Relaxed point defects in Ta5Ru6Rh (Immm)

Each is one defect in a periodic cell, named by the atoms that it adds and removes. Nearby atoms may have rearranged, and its site needn't be the most stable one. Unless it was free, the lattice is the bulk crystal's, which may come from another functional.

W in place of one Ta atom (Rh5Ru30Ta24W), relaxed in r2SCAN:
60
Lattice="6.3793 3.4271 -6.3534 6.3793 3.4271 6.3534 -4.2529 -13.7083 0" pbc="T T T"
Ta 4.25 -6.852 -4.575
Ta 4.264 0.002 -4.575
Ru 2.132 -8.726 -4.212
Ru 2.133 -5.003 -4.208
Ru 6.382 -1.846 -4.208
Ru 6.382 1.876 -4.212
Ta 4.257 -3.424 -4.045
Ta 2.134 -6.853 -2.313
Ta 6.377 -6.851 -2.304
Ta 2.137 0.002 -2.305
Ta 6.381 0.003 -2.313
Ru 0.009 -8.443 -2.141
Ru 4.258 -8.443 -2.14
Ru 4.263 -5.26 -2.136
Ru 4.252 -1.59 -2.135
Ru 4.256 1.593 -2.14
Ru 8.505 1.594 -2.141
Ta 2.122 -3.425 -1.776
Ta 6.392 -3.425 -1.776
Ta 6.383 3.43 -1.777
Ru -2.147 -12.226 0.001
Rh -0.003 -10.28 0.002
Ru -2.123 -8.345 0.002
Ru 2.135 -8.347 0.002
Ta 0.009 -6.854 0.002
Ta 4.258 -6.851 0.002
Ru 2.137 -5.357 0.002
Ru 6.412 -5.37 0.001
Rh 0.001 -3.43 0.001
Rh 4.257 -3.426 0.001
Rh 8.513 -3.419 0.001
Ru 2.103 -1.48 0.001
Ru 6.377 -1.492 0.002
W 0.004 0 0.001
Ta 4.255 0.004 0.001
Ta 8.505 0.004 0.002
Ru 6.379 1.498 0.002
Ru 10.636 1.495 0.002
Rh 8.517 3.432 0.002
Ru 10.66 5.375 0.001
Ta 2.122 -3.424 1.779
Ta 6.392 -3.426 1.778
Ta 6.383 3.43 1.781
Ru 0.009 -8.443 2.144
Ru 4.258 -8.442 2.143
Ru 4.263 -5.259 2.139
Ru 4.252 -1.59 2.138
Ru 4.256 1.593 2.143
Ru 8.505 1.594 2.144
Ta 2.134 -6.852 2.317
Ta 6.377 -6.851 2.307
Ta 2.137 0.001 2.307
Ta 6.38 0.002 2.316
Ta 4.257 -3.424 4.049
Ru 2.132 -8.726 4.215
Ru 2.133 -5.002 4.211
Ru 6.382 -1.847 4.211
Ru 6.382 1.876 4.214
Ta 4.25 -6.851 4.578
Ta 4.264 0.002 4.578

W in place of one Ru atom (Rh5Ru29Ta25W), relaxed in r2SCAN:
60
Lattice="6.3793 3.4271 -6.3534 6.3793 3.4271 6.3534 -4.2529 -13.7083 0" pbc="T T T"
Ta 2.131 -10.274 -6.349
Ta 4.314 -6.867 -4.566
Ta 4.261 0.005 -4.57
W 2.126 -8.562 -4.263
Ru 2.116 -5.112 -4.223
Ru 6.367 -1.848 -4.216
Ru 6.387 1.892 -4.199
Ta 4.244 -3.453 -4.044
Ta 2.119 -6.866 -2.257
Ta 6.381 -6.871 -2.293
Ta 2.137 -0.005 -2.309
Ta 6.377 0.018 -2.313
Ru -0.017 -8.455 -2.118
Ru 4.267 -8.464 -2.103
Ru 4.245 -5.281 -2.15
Ru 4.254 -1.584 -2.147
Ru 4.261 1.596 -2.143
Ru 8.509 1.598 -2.128
Ta 2.124 -10.273 -1.791
Ta 2.136 -3.436 -1.78
Ta 6.37 -3.421 -1.795
Rh 8.505 -3.464 -0.118
Ru -2.095 -12.212 -0.035
Rh 0.012 -10.279 -0.005
Ru -2.149 -8.36 0
Ru 2.132 -8.356 0.028
Ta -0.011 -6.878 0.016
Ta 4.245 -6.838 0.014
Ru 2.102 -5.352 0.014
Ru 6.362 -5.353 -0.04
Rh 0 -3.411 0.023
Rh 4.231 -3.424 -0.029
Ru 2.132 -1.488 0
Ru 6.388 -1.503 -0.012
Ta 4.27 -0.009 -0.003
Ta 8.502 -0.008 0.012
Ru 6.388 1.497 0
Ru 10.634 1.491 0.011
Rh 8.521 3.424 0.022
Ru 10.631 5.368 0.014
Ta 2.115 -3.417 1.785
Ta 6.314 -3.43 1.783
Ta 6.388 3.417 1.78
Ru 0.006 -8.446 2.149
Ru 4.254 -8.447 2.137
Ru 4.236 -5.255 2.144
Ru 4.251 -1.587 2.146
Ru 4.274 1.58 2.144
Ru 8.508 1.564 2.152
Ta 2.122 -6.854 2.324
Ta 6.372 -6.831 2.297
Ta 2.136 0.023 2.297
Ta 6.392 -0.025 2.311
Ta 4.25 -3.416 4.064
Ru 2.131 -8.716 4.203
Ru 2.121 -4.971 4.195
Ru 6.37 -1.832 4.227
Ru 6.386 1.837 4.21
Ta 4.247 -6.852 4.562
Ta 4.262 0 4.581

W in place of one Rh atom (Rh4Ru30Ta25W), relaxed in r2SCAN:
60
Lattice="6.3793 3.4271 -6.3534 6.3793 3.4271 6.3534 -4.2529 -13.7083 0" pbc="T T T"
Ta 4.273 -6.849 -4.567
Ta 4.265 0.003 -4.576
Ru 2.145 -8.661 -4.216
Ru 2.127 -5.025 -4.211
Ru 6.388 -1.85 -4.212
Ru 6.402 1.852 -4.212
Ta 4.258 -3.432 -4.057
Ta 2.13 -6.844 -2.294
Ta 6.409 -6.842 -2.311
Ta 2.131 0.002 -2.345
Ta 6.358 -0.007 -2.311
Ru 0 -8.426 -2.138
Ru 4.264 -8.392 -2.126
Ru 4.26 -5.251 -2.139
Ru 4.243 -1.616 -2.134
Ru 8.503 1.543 -2.126
Ru 4.238 1.58 -2.139
Ta 2.123 -10.28 -1.774
Ta 2.114 -3.427 -1.783
Ta 6.384 -3.425 -1.784
Ru -2.123 -12.21 0.002
Rh 0.001 -10.275 0.001
Ru -2.125 -8.354 0.002
Ru 2.138 -8.325 0.001
Ta 0.004 -6.851 0.002
Ta 4.274 -6.831 0.001
Ru 6.4 -5.351 0.001
Ru 2.135 -5.35 0.002
Rh 0.006 -3.43 0.001
Rh 4.259 -3.434 0.002
Rh 8.507 -3.415 0.002
Ru 2.132 -1.493 0.001
Ru 6.367 -1.499 0.001
Ta 0.024 0.012 0.001
Ta 4.237 -0.006 0.001
Ta 8.494 -0.02 0.001
Ru 6.375 1.477 0.001
Ru 10.628 1.475 0.001
W 8.51 3.429 0.002
Ru 10.646 5.382 0.001
Ta 2.123 -10.28 1.777
Ta 2.115 -3.427 1.786
Ta 6.384 -3.425 1.786
Ru 0 -8.427 2.141
Ru 4.264 -8.392 2.129
Ru 4.261 -5.251 2.142
Ru 4.243 -1.616 2.137
Ru 8.503 1.542 2.129
Ru 4.239 1.58 2.142
Ta 2.13 -6.844 2.297
Ta 6.409 -6.842 2.314
Ta 2.131 0.002 2.347
Ta 6.358 -0.007 2.313
Ta 4.258 -3.432 4.059
Ru 2.144 -8.661 4.219
Ru 2.127 -5.025 4.214
Ru 6.388 -1.85 4.215
Ru 6.402 1.852 4.215
Ta 4.273 -6.85 4.57
Ta 4.265 0.003 4.579
